Relaxed structures: P63mc ZnO(10-10) on 4H SiC(11-20)

3 cells of ZnO(10-10) on 1 of SiC(11-20), with [0001] along [1-100]; the film is strained by +3.8% and +2.4% in the plane and −3.5% along its normal. The learned potential PET-MAD placed the film on the substrate, for up to three pairs of terminations. DFT then relaxed up to 6 Å on each side of the interface, with the rest of the substrate held and the rest of the film rigid, and the same atoms of each slab alone.

The strained slab of P63mc ZnO(10-10) alone (48 O and 48 Zn atoms), relaxed in r2SCAN+rVV10:
96
Lattice="5.3243 0 0 0 10.0628 0 0 0 33.6" pbc="T T F"
O 4.226 2.557 7.031
O 4.227 5.91 7.03
O 4.226 9.265 7.029
Zn 2.398 2.556 7.333
Zn 2.399 5.909 7.329
Zn 2.399 9.264 7.331
Zn 4.889 0.879 7.611
Zn 4.89 4.233 7.611
Zn 4.889 7.587 7.61
O 1.572 0.879 7.714
O 1.572 4.234 7.714
O 1.572 7.587 7.712
Zn 1.452 0.875 9.745
O 4.803 0.876 9.688
Zn 1.452 4.231 9.746
O 4.804 4.229 9.688
Zn 1.453 7.584 9.743
O 4.804 7.585 9.687
O 2.166 2.553 10.453
Zn 4.167 2.552 10.454
O 2.166 5.907 10.454
Zn 4.167 5.907 10.454
O 2.166 9.261 10.452
Zn 4.167 9.261 10.454
Zn 1.487 2.548 12.327
O 4.814 2.552 12.349
Zn 1.487 5.902 12.327
O 4.814 5.907 12.349
Zn 1.487 9.257 12.327
O 4.814 9.261 12.349
O 2.152 0.874 13.16
Zn 4.149 0.873 13.18
O 2.152 4.228 13.16
Zn 4.149 4.227 13.18
O 2.152 7.583 13.16
Zn 4.149 7.581 13.18
Zn 1.487 0.871 15.028
O 4.814 0.875 15.049
Zn 1.487 4.225 15.028
O 4.814 4.229 15.049
Zn 1.487 7.58 15.028
O 4.814 7.584 15.049
Zn 4.149 2.55 15.881
O 2.152 2.551 15.861
O 2.152 5.905 15.861
Zn 4.149 5.904 15.881
O 2.152 9.26 15.861
Zn 4.149 9.258 15.881
Zn 1.487 2.548 17.729
O 4.814 2.552 17.75
Zn 1.487 5.902 17.729
O 4.814 5.907 17.75
Zn 1.487 9.257 17.729
O 4.814 9.261 17.75
O 2.152 0.874 18.561
Zn 4.149 0.873 18.581
O 2.152 4.228 18.561
Zn 4.149 4.227 18.581
O 2.152 7.583 18.561
Zn 4.149 7.581 18.581
Zn 1.487 0.871 20.429
Zn 1.487 4.225 20.429
Zn 1.487 7.58 20.429
O 4.814 0.875 20.45
O 4.814 4.229 20.45
O 4.814 7.584 20.45
Zn 4.149 2.55 21.282
O 2.152 2.551 21.262
O 2.152 5.905 21.262
Zn 4.149 5.904 21.282
O 2.152 9.26 21.262
Zn 4.149 9.258 21.282
Zn 1.504 2.551 23.147
O 4.826 2.554 23.148
Zn 1.504 5.905 23.147
O 4.826 5.909 23.148
Zn 1.504 9.26 23.147
O 4.826 9.263 23.148
O 2.156 0.875 23.946
Zn 4.134 0.877 23.912
O 2.156 4.229 23.946
Zn 4.134 4.231 23.912
O 2.156 7.584 23.946
Zn 4.134 7.586 23.912
O 4.816 0.879 25.839
O 4.816 4.233 25.839
O 4.816 7.587 25.839
Zn 1.493 0.876 25.911
Zn 1.493 4.231 25.911
Zn 1.493 7.585 25.911
Zn 3.989 2.556 26.319
Zn 3.989 5.91 26.319
Zn 3.989 9.264 26.319
O 2.148 2.554 26.57
O 2.148 5.909 26.57
O 2.148 9.263 26.57
